Relaxed surfaces of Cs2TlP7 (Cc)

Miller indices refer to the conventional cell with roughly a = 13.8 Å, b = 11.7 Å, c = 8.2 Å, beta = 113.0°. A slab's termination, or an adsorbate's site, needn't be the most stable one. Unless it was free, the lattice is the bulk crystal's, which may come from another functional.

A (11-1) slab (8 Cs, 28 P and 4 Tl atoms), relaxed in r2SCAN+rVV10 with the first 15 atoms held:
40
Lattice="9.0134 0 0 -1.1341 10.2688 0 0 0 27.5399" pbc="T T F"
P 0.899 8.772 11.33
P 2.72 2.062 11.801
P 0.278 5.488 11.976
P 7.907 8.727 12.099
P 4.596 0.917 12.235
P 7.494 6.556 12.527
P 4.518 3.17 12.578
Cs 3.737 6.991 12.643
Cs 8.08 1.992 12.663
Cs 1.23 10.156 14.877
Tl 0.896 4.009 15.494
Cs 6.27 4.622 15.503
P 6.788 1.018 15.801
P 2.4 6.925 16.072
Tl 5.758 8.435 16.297
Cs 3.855 5.939 8.422
Cs 8.711 0.233 8.828
Tl 2.17 9.877 8.88
P 8.116 6.923 9.078
P 4.876 2.527 9.348
Tl 8.214 4.057 9.65
P 2.707 2.398 9.657
P 5.566 0.684 10.328
P 0.901 6.82 10.349
P 6.716 7.454 10.623
P 5.426 4.029 10.825
P 0.232 6.757 16.324
P 8.603 0.919 17.021
P 3.104 5.094 17.053
P 5.387 1.628 17.315
P 2.934 8.458 17.512
P 8.652 2.867 17.969
P 0.221 6.456 18.471
P 6.807 9.885 18.649
P 6.642 2.892 18.738
P 2.088 5.322 18.947
P 6.172 0.737 19.21
P 2.012 7.583 19.251
Cs 2.398 1.062 19.413
Cs 5.558 6.503 19.569

A (010) slab (8 Cs, 28 P and 4 Tl atoms), relaxed in r2SCAN+rVV10 with the first 14 atoms held:
40
Lattice="8.3611 0 0 5.3121 12.5791 0 0 0 27.2633" pbc="T T F"
P 0.438 0.054 11.117
P 7.002 1.2 11.547
P 5.059 8.448 11.761
P 6.981 9.356 12.096
P 7.781 2.878 12.724
Cs 9.213 12.135 12.655
Cs 2.679 6.267 13.189
Cs 6.859 6.267 14.075
P 3.601 2.878 14.539
Cs 13.394 12.135 14.608
P 11.161 9.356 15.167
P 9.24 8.448 15.502
P 2.822 1.2 15.716
P 4.619 0.054 16.146
Cs 9.364 12.472 8.263
P 6.336 9.163 8.644
Cs 10.526 6.05 8.846
P 8.499 3.026 9.25
P 6.575 2.116 9.601
P 5.474 7.514 9.803
Tl 12.485 10.593 9.829
P 7.831 9.748 10.075
P 1.605 1.624 10.236
P 7.235 6.323 10.245
P 8.425 7.855 11.168
P 9.299 3.494 11.298
Tl 5.463 4.144 11.369
Tl 9.643 4.144 15.895
P 5.118 3.494 15.965
P 4.245 7.855 16.095
P 5.786 1.624 17.027
P 3.054 6.323 17.018
P 12.012 9.748 17.188
Tl 8.305 10.593 17.434
P 9.655 7.514 17.46
P 2.394 2.116 17.662
P 4.318 3.026 18.013
Cs 6.346 6.05 18.417
P 10.517 9.163 18.619
Cs 13.544 12.472 19

A (11-1) slab (16 Cs, 56 P and 8 Tl atoms), relaxed in r2SCAN+rVV10 with the first 22 atoms held:
80
Lattice="10.3312 0 0 1.9788 17.9178 0 0 0 29.7536" pbc="T T F"
P 6.683 0.791 12.527
P 7.673 9.75 12.527
Cs 7.528 4.477 12.643
Cs 8.518 13.436 12.643
Cs 2.083 0.709 12.663
Cs 3.072 9.668 12.663
Cs 10.949 6.621 14.877
Cs 11.939 15.58 14.877
Cs 4.896 2.22 15.503
Tl 4.876 7.628 15.494
Cs 5.885 11.179 15.503
Tl 5.865 16.587 15.494
P 1.256 2.1 15.801
P 2.245 11.059 15.801
P 7.609 5.813 16.072
P 8.598 14.772 16.072
Tl 8.742 2.309 16.297
Tl 9.731 11.268 16.297
P 7.688 7.987 16.351
P 8.678 16.946 16.351
P 5.695 5.307 17.019
P 6.685 14.265 17.019
Cs 6.379 4.498 8.403
Cs 0.239 0.288 8.775
Cs 1.202 9.319 8.77
Tl 10.518 5.736 8.918
Tl 11.595 14.705 8.909
P 6.976 0.083 9.112
P 7.932 9.05 9.109
P 2.908 3.832 9.418
P 4.084 12.993 9.411
Tl 4.12 0.243 9.642
P 3.028 6.006 9.715
Tl 5.121 9.507 9.666
P 4.085 15.133 9.886
P 2.179 12.361 10.328
P 1.003 3.355 10.407
P 7.607 7.298 10.383
P 8.681 16.222 10.381
P 7.634 1.469 10.618
P 8.647 10.403 10.628
P 4.357 3.108 10.875
P 5.518 12.227 10.855
P 9.544 7.059 11.358
P 10.615 16.089 11.376
P 2.715 6.035 11.855
P 6.384 8.096 12.017
P 3.723 14.979 12.001
P 7.431 17.02 12.008
P 8.809 0.184 12.1
P 9.785 9.071 12.086
P 1.368 4.298 12.302
P 2.407 13.189 12.299
P 3.62 4.123 12.616
P 4.661 13.035 12.65
P 0.962 0.347 17.083
P 1.966 9.293 17.065
P 1.966 3.475 17.305
P 2.983 12.403 17.305
P 9.056 5.113 17.536
P 10.025 14.049 17.548
P 2.922 0.143 17.99
P 3.898 9.066 18.027
P 7.346 8.002 18.487
P 8.362 16.957 18.492
P 10.102 1.138 18.74
P 3.143 2.153 18.727
P 11.058 10.098 18.685
P 4.106 11.068 18.77
P 6.001 6.275 18.927
P 7.009 15.206 18.921
Cs 2.655 15.359 19.146
P 1.032 2.821 19.23
P 2.007 11.757 19.221
P 8.268 6.106 19.276
Cs 1.747 6.537 19.344
P 9.252 15.04 19.285
Cs 6.909 2.847 19.421
Cs 7.789 11.575 19.471
Cs 6.061 17.673 21.163

A (22-1) slab (12 Cs, 42 P and 6 Tl atoms), relaxed in r2SCAN+rVV10 with the first 24 atoms held:
60
Lattice="9.0134 0 0 5.4155 16.0965 0 0 0 30.6131" pbc="T T F"
P 5.654 13.069 12.827
P 2.72 3.016 13.021
P 4.518 4.348 13.267
Cs 8.08 3.311 13.834
P 4.596 2.155 13.891
P 7.459 13.508 13.995
P 13.249 14.199 13.985
P 7.449 15.681 14.071
Tl 5.758 10.682 14.463
P 5.444 15.959 14.789
P 11.413 9.214 14.885
P 9.244 9.185 15.206
Cs 6.27 6.884 15.325
Tl 9.91 6.322 15.571
P 11.964 11.198 15.583
P 6.828 12.961 16.023
Cs 10.287 14.606 16.005
P 5.03 14.162 16.08
P 3.114 7.928 16.514
Cs 2.364 2.317 16.722
P 6.788 3.728 17.093
P 9.269 9.772 17.287
P 11.068 11.103 17.533
P 11.146 8.911 18.157
Cs 4.069 5.348 8.327
P 8.231 6.411 8.655
P 10.05 6.838 9.818
P 6.847 7.509 9.885
P 10.015 8.996 9.973
Tl 8.331 4.014 10.228
P 4.901 2.438 10.613
P 8.039 9.216 10.762
P 2.729 2.445 10.931
Cs 8.713 0.103 10.966
P 5.467 4.406 11.345
Tl 8.748 15.676 11.359
P 9.43 6.172 11.842
Cs 3.818 7.745 11.893
P 7.634 7.362 11.988
P 5.585 1.156 12.269
Cs 10.186 11.664 12.383
Cs 5.66 9.943 18.091
P 8.577 4.185 18.271
P 5.33 4.801 18.262
P 8.516 6.355 18.373
Tl 6.825 1.375 18.71
P 3.491 0.026 19.053
P 6.513 6.56 19.101
P 6.729 15.839 19.162
Tl 7.559 13.061 19.403
Cs 12.816 13.688 19.474
P 3.749 1.931 20.062
P 7.941 3.599 20.287
Cs 2.359 5.409 20.274
P 6.111 4.751 20.367
P 9.62 14.707 20.556
P 1.073 0.017 21.289
P 2.696 1.453 21.872
P 8.401 15.319 22.238
Cs 6.373 1.179 22.433

A (111) slab (12 Cs, 42 P and 6 Tl atoms), relaxed in r2SCAN+rVV10 with the first 26 atoms held:
60
Lattice="9.0134 0 0 -3.7936 13.46 0 0 0 33.2336" pbc="T T F"
P -0.126 1.037 13.106
Tl -1.77 10.293 13.291
P 1.038 9.067 13.435
Tl 5.555 4.44 13.904
Cs 0.182 4.501 14.515
Cs 2.758 11.899 14.841
P 6.174 8.103 14.975
P 3.338 3.047 15.139
P 4.319 1.18 15.564
P -1.042 7.677 16.099
P 5.542 9.861 16.123
P -1.666 11.108 16.068
Cs 2.714 7.611 16.545
Cs 0.836 0.876 16.681
P 6.196 1.741 16.653
P 6.221 3.901 16.739
P -0.248 9.657 16.784
P 4.052 4.197 16.867
P 4.397 1.094 17.842
P -1.456 8.348 18.208
P 5.553 9.116 18.166
Tl 0.693 4.144 18.393
P 3.501 2.918 18.537
Tl 4.226 11.751 19.005
Cs -1.148 11.812 19.616
Cs 5.221 5.749 19.942
Tl 0.072 2.131 8.439
Tl 2.891 10.927 8.889
Cs -2.495 10.786 9.427
P 7.255 0.484 10.034
P 0.679 9.543 10.096
P 1.693 7.634 10.225
P -0.702 3.619 10.801
P 0.121 0.192 11.052
P 6.594 2.294 11.094
P 3.638 8.103 11.29
P 0.869 2.341 11.529
Cs -1.734 6.986 11.591
P 3.643 10.236 11.615
P 1.481 10.523 11.88
Cs 3.729 0.395 12.159
P 1.886 7.338 12.477
P 6.854 1.715 13.164
P -0.296 1.992 20.087
P 2.029 10.319 20.274
P 3.015 8.471 20.78
P 0.851 5.019 21.074
P 1.517 1.593 21.2
P -0.944 3.77 21.24
Cs 5.32 1.526 21.51
P 4.947 9.098 21.733
P 4.918 11.256 21.718
P 2.293 3.609 21.84
P 2.736 11.533 21.967
Cs -0.324 8.115 22.298
P 3.231 8.506 23.058
P 1.122 2.363 23.297
P 8.132 3.114 23.303
P 2.296 10.327 23.707
Cs 4.61 13.065 24.683

A (100) slab (8 Cs, 28 P and 4 Tl atoms), relaxed in r2SCAN+rVV10 with the first 14 atoms held:
40
Lattice="8.3611 0 0 0 11.769 0 0 0 29.3801" pbc="T T F"
Tl 1.278 3.649 12.782
Tl 5.458 8.12 12.782
Cs 6.557 0.977 14.48
Cs 2.376 10.792 14.48
Cs 6.859 5.442 14.901
Cs 2.679 6.327 14.901
P 3.094 2.514 14.978
P 7.275 9.255 14.978
P 1.297 2.085 16.123
P 5.478 9.684 16.123
P 4.276 3.364 16.557
P 0.096 8.405 16.557
P 0.879 4.014 17.082
P 5.059 7.755 17.082
Cs 8.346 0.297 8.629
P 4.595 3.29 8.644
P 0.505 8.491 8.746
Cs 7.931 4.816 8.814
Cs 3.826 7.047 8.776
P 2.84 3.767 9.822
P 7.063 8.045 9.861
P 5.729 2.394 10.225
P 1.633 9.349 10.367
P 2.343 1.864 10.782
P 6.547 9.943 10.825
P 4.272 1.431 11.642
P 3.642 4.887 11.556
P 7.807 6.885 11.583
P 0.099 10.304 11.757
P 5.144 3.453 12.138
P 0.951 8.283 12.225
P 2.109 0.902 17.789
P 6.295 10.893 17.775
P 2.81 4.34 18.031
P 6.99 7.414 18.017
P 3.64 2.286 18.445
P 7.798 9.479 18.413
Tl 8.022 2.253 18.936
Tl 4.131 9.575 19.071
Cs 1.24 11.209 20.832

A (10-1) slab (12 Cs, 42 P and 6 Tl atoms), relaxed in r2SCAN+rVV10 with the first 20 atoms held:
60
Lattice="12.9434 0 0 0 11.769 0 0 0 28.3092" pbc="T T F"
Tl 10.198 8.12 12.253
Tl 3.726 9.533 12.253
P 5.925 7.755 12.878
P 12.396 9.898 12.878
P 0.483 7.969 13.059
P 6.955 9.684 13.059
Cs 8.807 0.977 13.72
Cs 2.335 4.908 13.72
Cs 1.997 0.443 14.113
Cs 8.469 5.442 14.113
P 11.979 6.792 14.211
P 5.508 10.862 14.211
P 2.02 8.399 14.536
P 8.492 9.255 14.536
P 5.495 7.42 14.959
P 11.967 10.233 14.959
P 11.733 8.188 15.844
P 5.261 9.466 15.844
P 7.235 8.405 16.056
P 0.764 9.249 16.056
Tl 2.732 2.216 8.103
Tl 9.203 3.669 8.103
P 11.351 1.805 8.771
P 4.879 4.08 8.771
P 5.988 2.171 8.854
P 12.46 3.714 8.854
Cs 1.668 6.577 9.837
Cs 8.139 11.077 9.837
P 4.641 0.891 10.018
P 11.112 4.993 10.018
Cs 7.454 6.244 10.052
Cs 0.982 11.409 10.052
P 7.501 2.625 10.356
P 1.029 3.259 10.356
P 10.931 1.609 10.869
P 4.459 4.275 10.869
P 4.324 2.205 11.704
P 10.796 3.68 11.704
P 12.718 2.527 11.941
P 6.246 3.358 11.941
Tl 4.679 2.341 16.126
Tl 11.15 3.543 16.126
P 0.31 1.673 16.89
P 7.86 2.295 16.881
P 1.388 3.589 16.881
P 6.782 4.211 16.89
Cs 3.364 6.641 17.846
Cs 9.835 11.013 17.846
P 6.466 1 17.964
P 12.938 4.884 17.964
P 9.397 2.607 18.37
P 2.925 3.277 18.37
Cs 9.559 6.188 18.487
Cs 3.087 11.465 18.487
P 12.865 1.531 19.007
P 6.393 4.353 19.007
P 6.19 2.247 19.722
P 12.662 3.637 19.722
P 1.69 2.591 19.997
P 8.162 3.294 19.997

A (001) slab (8 Cs, 28 P and 4 Tl atoms), relaxed in r2SCAN+rVV10 with the first 19 atoms held:
40
Lattice="9.0134 0 0 -1.3298 8.9147 0 0 0 33.0786" pbc="T T F"
P 4.397 7.306 13.335
P 2.127 3.465 13.852
P 0.322 2.475 14.61
P 0.954 0.376 14.675
P 3.546 2.685 15.269
P 2.752 0.669 15.841
Tl 8.019 5.674 15.892
Cs 6.508 0.87 16.244
Cs 2.646 6.073 16.359
P 0.333 3.033 16.712
P 2.338 2.426 17.186
P 5.802 5.238 17.703
P -0.329 6.854 18.526
P 6.515 7.169 18.462
P 6.783 3.95 19.12
P -0.354 5.033 19.692
Tl 3.157 7.999 19.744
Cs 0.002 1.288 20.095
Cs 3.299 4.34 20.21
Tl 6.379 7.491 8.964
P 3.628 7.667 9.932
P 5.512 0.619 10.931
P 7.671 0.405 11.247
P 4.524 6.285 11.315
Tl 2.012 1.18 11.961
Cs 0.956 6.444 12.174
P 6.349 7.405 12.239
Cs 6.199 3.564 12.838
P 4.786 0.277 12.951
P 5.954 7.072 20.561
P 6.842 5.174 21.037
P 4.767 1.379 21.552
P 2.909 0.479 22.298
P 2.188 7.27 22.393
P 6.101 0.636 23.071
P 3.94 7.543 23.623
Cs 7.831 7.597 23.723
Cs 4.921 3.927 24.115
P 2.836 1.053 24.388
P 4.795 0.382 24.948

A (31-1) slab (12 Cs, 42 P and 6 Tl atoms), relaxed in r2SCAN+rVV10 with the first 23 atoms held:
60
Lattice="10.3312 0 0 -2.0864 14.2851 0 0 0 30.1183" pbc="T T F"
P -1.324 9.957 12.78
P 8.992 5.757 13.086
Cs 4.391 5.913 13.057
P -1.655 11.953 13.541
P 3.28 10.155 14.229
P 5.215 11.135 14.38
P 3.387 2.807 14.699
P 6.746 3.359 14.685
P 5.3 1.742 14.84
Cs 8.641 0.339 15.176
Cs 7.204 8.041 15.47
P 3.564 8.362 15.462
P 2.018 11.397 15.523
Tl 0.719 8.753 15.833
P 5.953 4.635 16.22
Tl 2.567 0.564 16.336
P 3.705 4.254 16.259
P 5.39 11.153 16.521
Cs -0.494 4.57 16.577
P 5.38 1.239 16.973
P 4.264 9.313 17.261
P 3.278 11.325 17.279
Cs -1.323 11.481 17.251
Cs 8.285 7.781 8.627
P 8.896 4.503 10.004
P 0.515 5.475 10.09
P 7.197 11.635 10.394
P -1.253 10.538 10.634
P 0.255 12.098 10.583
Cs 2.294 2.308 11.023
P 9.162 2.735 11.286
Cs 1.739 8.864 11.315
P 7.691 5.758 11.363
Tl 6.389 3.161 11.731
P 7.494 13.052 11.989
Tl 6.244 9.456 12.104
P -0.575 13.309 12.137
P 0.728 5.527 12.226
Cs 3.289 13.272 12.339
P -0.391 3.724 13.039
P 5.056 3.241 17.729
P 9.999 1.654 18.305
P 8.323 7.616 18.715
P 1.641 2.436 18.78
P 1.104 8.991 18.829
P 0.097 7.078 18.958
Cs 3.568 6.451 19.285
P 7.897 14.011 19.311
Tl 7.232 0.243 19.671
P 8.685 2.808 19.652
Cs 1.301 13.348 19.787
P 8.17 9.152 20.231
P -0.079 10.034 20.295
Tl 7.915 5.686 20.846
P 1.536 2.147 20.905
P 0.212 6.664 21.098
P 0.211 0.34 21.315
Cs 5.269 2.973 21.405
P 9.729 2.447 21.514
P -0.652 8.522 21.83

A (110) slab (8 Cs, 28 P and 4 Tl atoms), relaxed in r2SCAN+rVV10 with the first 15 atoms held:
40
Lattice="8.3611 0 0 2.656 8.6131 0 0 0 32.0437" pbc="T T F"
P 3.601 5.502 12.618
P 5.801 2.915 13.562
Cs 8.384 0.286 13.947
P 5.129 5.004 14.064
P 2.403 2.854 14.395
Tl 9.639 5.522 14.456
Cs 6.859 8.294 14.594
P 4.325 3.289 15.26
P 3.094 6.35 16.784
P 6.584 0.298 17.127
P 4.276 8.084 17.243
P 8.505 1.19 17.503
Cs 6.557 4.936 17.567
P 9.658 6.893 17.88
P 0.949 0.111 19.294
P 9.094 5.436 8.608
P 6.679 7.81 8.641
Cs 4.066 4.209 8.773
P 5.853 0.217 9.164
P 10.109 7.23 9.162
P 7.173 5.861 9.505
Cs 8.12 2.627 10.509
P 9.182 7.9 11.1
Tl 5.442 8.269 11.148
P 7.686 6.421 11.586
P 4.607 2.295 11.898
P 2.829 3.46 12.323
Cs 2.575 3.462 18.54
Tl 5.512 0.593 19.75
P 10.423 7.342 19.91
P 7.565 3.206 20.775
P 5.597 4.155 20.799
P 6.135 6.296 20.955
Cs 2.467 1.347 22.202
Tl 3.695 6.414 22.523
P 8.341 4.113 22.558
P 7.421 6.161 22.676
P 4.883 3.778 22.827
Cs 6.733 0.637 23.259
P 6.581 4.482 23.965

A (021) slab (12 Cs, 42 P and 6 Tl atoms), relaxed in r2SCAN+rVV10 with the first 26 atoms held:
60
Lattice="10.3312 0 0 -4.7247 12.8113 0 0 0 31.281" pbc="T T F"
P 4.351 7.499 12.866
Tl 7.196 7.061 13.18
P -0.407 2.323 13.358
P 3.651 5.553 13.46
Cs 3.792 1.95 13.608
P 7.676 2.288 13.739
Tl 1.72 10.585 14.395
Cs 5.978 11.766 14.394
P 4.635 8.371 14.859
P -1.092 9.832 14.938
P 4.637 5.155 15.433
P 2.525 5.932 15.407
Cs -1.093 5.153 15.591
P 5.897 6.866 15.834
P 2.7 8.037 15.794
P -1.013 11.832 15.835
P -0.761 8.707 16.755
P 0.9 11.77 16.907
Cs 6.425 2.382 17.226
P -0.266 2.329 17.542
P -2.458 11.679 17.452
Tl 2.579 1.892 17.856
P 0.583 9.964 18.034
P 9.365 0.383 18.136
Cs 4.782 9.592 18.284
P -1.666 9.93 18.415
P 3.735 0.413 8.368
P -1.429 11.101 8.408
Tl 1.785 12.561 8.704
Tl 0.796 2.322 9.598
Cs 4.964 4.013 9.747
P 8.251 2.012 10.288
P -2.693 10.857 10.257
P -0.506 10.343 10.355
P 3.8 0.761 10.506
Cs 4.034 10.501 10.809
P 8.371 4.078 11.044
P -2.855 12.797 11.18
P 0.449 12.041 11.281
P -0.049 4.032 12.112
P 8.569 0.989 12.16
Cs 0.642 7.555 12.458
P 6.928 4.011 12.684
Cs 1.469 6.477 18.891
Tl 7.426 5.46 19.148
P -0.016 3.181 19.55
P 4.625 4.803 19.638
P 8.219 0.749 20.073
P -4.713 12.778 20.107
Cs -0.196 12.767 20.357
P 1.256 1.683 20.525
P 8.389 2.849 20.494
P 4.741 6.794 20.568
P 4.819 3.638 21.45
P 6.624 6.613 21.706
P 3.237 6.718 22.137
Cs 5.245 9.741 22.507
Cs 0.211 4.463 22.836
P 6.149 4.821 22.818
P 3.907 4.906 23.089
